Relaxed structures: I4/mmm Ba2HfS4(001) on R-3m BaNiF6(10-10)

2 cells of Ba2HfS4(001) on 1 of BaNiF6(10-10), with [110] along [0001]; the film is strained by +4.1% and −0.7% in the plane and −0.7% along its normal. The learned potential PET-MAD placed the film on the substrate, for up to three pairs of terminations. DFT then relaxed up to 6 Å on each side of the interface, with the rest of the substrate held and the rest of the film rigid, and the same atoms of each slab alone.

The interface (21 Ba, 54 F, 6 Hf, 9 Ni and 24 S atoms), relaxed in r2SCAN+rVV10:
114
Lattice="6.913 0 0 0 7.2476 0 0 0 56" pbc="T T F"
F 4.551 0.002 7.053
F 6.704 1.224 7.743
F 6.718 6.045 7.738
Ni 5.646 0.003 8.439
Ba 2.163 0.003 8.625
F 4.596 5.967 9.148
F 4.587 1.271 9.159
F 0.101 3.626 9.192
F 2.233 2.408 9.804
F 2.23 4.847 9.806
F 6.691 0.001 9.911
Ni 1.189 3.625 10.575
Ba 4.68 3.625 10.622
F 0.163 2.381 11.322
F 0.164 4.865 11.328
F 2.381 7.245 11.321
F 4.504 1.238 12.015
F 2.292 3.623 11.988
F 4.507 6.014 12.014
Ni 3.453 0 12.743
Ba 6.901 0.001 12.727
F 4.701 3.624 13.405
F 2.397 1.238 13.457
F 2.397 6.009 13.457
F 6.82 2.386 14.12
F 6.82 4.862 14.12
F 4.516 0 14.172
Ba 2.304 3.624 14.834
Ni 5.761 3.624 14.834
F 0.093 0 15.497
F 4.701 2.386 15.549
F 4.701 4.862 15.549
F 2.212 1.238 16.212
F 2.212 6.009 16.212
F 6.82 3.624 16.264
Ni 1.152 0 16.927
Ba 4.609 0 16.927
F 0.093 1.238 17.642
F 2.397 3.624 17.589
F 0.093 6.009 17.642
F 4.516 2.386 18.304
F 4.516 4.862 18.304
F 2.212 0 18.356
Ba 0 3.624 19.019
Ni 3.456 3.624 19.019
F 4.701 0 19.681
F 2.397 2.386 19.734
F 2.397 4.862 19.734
F 6.82 1.238 20.396
F 4.516 3.624 20.449
F 6.82 6.009 20.396
Ba 2.312 0.014 21.116
Ni 5.758 7.234 21.104
F 4.693 5.986 21.795
F 4.701 1.213 21.867
F 0.019 3.913 22.095
F 2.159 2.532 22.391
F 6.842 7.191 22.535
F 2.153 5.022 22.876
Ba 4.541 3.593 23.148
Ni 1.157 3.65 23.432
F 2.404 0.342 24.021
F 0.103 2.34 24.055
F 4.439 6.025 24.422
F 0.137 4.689 24.663
F 4.675 1.363 24.808
F 2.343 3.376 24.774
Ba 0.02 7.234 25.088
Ni 3.526 0.011 25.367
F 2.29 6.001 26.11
F 2.66 1.237 26.459
F 4.741 6.881 26.667
Ba 1.422 3.798 27.105
S 0.338 0.983 28.326
S 4.351 3.995 28.313
Ba 4.008 0.792 28.733
Hf 4.026 4.347 30.705
S 2.263 6.121 30.674
Hf 0.56 0.693 30.755
S 2.279 2.531 30.844
S 5.709 6.186 30.843
S 5.742 2.522 30.967
Ba 4.021 0.71 32.978
Ba 0.565 4.333 32.978
S 0.562 0.71 33.314
S 4.018 4.333 33.314
S 4.019 0.708 36.047
S 0.562 4.332 36.047
Ba 0.563 0.71 36.384
Ba 4.02 4.334 36.384
Hf 4.019 0.711 38.589
S 2.289 2.519 38.589
S 5.747 2.523 38.588
Hf 0.563 4.335 38.589
S 2.291 6.146 38.588
S 5.745 6.143 38.589
Ba 0.565 0.71 40.793
Ba 4.021 4.333 40.793
S 4.018 0.71 41.13
S 0.562 4.333 41.13
S 0.562 0.708 43.863
S 4.019 4.332 43.863
Ba 4.02 0.71 44.199
Ba 0.563 4.334 44.199
Hf 0.564 0.71 46.441
S 2.292 2.52 46.401
S 5.748 2.519 46.4
Hf 4.021 4.334 46.441
S 2.291 6.143 46.4
S 5.748 6.144 46.401
Ba 4.026 0.707 48.5
Ba 0.57 4.331 48.5
S 0.558 0.703 48.941
S 4.015 4.327 48.941

The strained slab of I4/mmm Ba2HfS4(001) alone (12 Ba, 6 Hf and 24 S atoms), relaxed in r2SCAN+rVV10:
42
Lattice="6.913 0 0 0 7.2476 0 0 0 34.56" pbc="T T F"
S 0.592 0.881 6.918
S 4.035 4.111 6.918
Ba 4.039 0.853 7.327
Ba 0.594 4.14 7.327
Hf 0.586 0.681 9.423
Hf 4.043 4.31 9.423
S 2.315 6.12 9.38
S 5.772 6.119 9.375
S 2.315 2.495 9.54
S 5.772 2.497 9.534
Ba 4.044 0.685 11.666
Ba 0.587 4.309 11.666
S 0.585 0.685 12.003
S 4.041 4.309 12.003
S 4.042 0.683 14.736
S 0.585 4.307 14.736
Ba 0.586 0.686 15.073
Ba 4.042 4.31 15.073
Hf 4.042 0.686 17.278
S 2.312 2.495 17.277
S 5.77 2.498 17.277
Hf 0.586 4.31 17.278
S 2.314 6.122 17.277
S 5.768 6.119 17.277
Ba 0.587 0.685 19.482
Ba 4.044 4.309 19.482
S 4.041 0.685 19.818
S 0.585 4.309 19.818
S 0.585 0.683 22.551
S 4.042 4.307 22.551
Ba 4.042 0.686 22.888
Ba 0.586 4.31 22.888
Hf 0.587 0.686 25.13
S 2.315 2.495 25.089
S 5.771 2.495 25.089
Hf 4.044 4.31 25.13
S 2.314 6.119 25.089
S 5.771 6.119 25.089
Ba 4.049 0.683 27.189
Ba 0.593 4.306 27.189
S 0.581 0.679 27.63
S 4.038 4.303 27.63
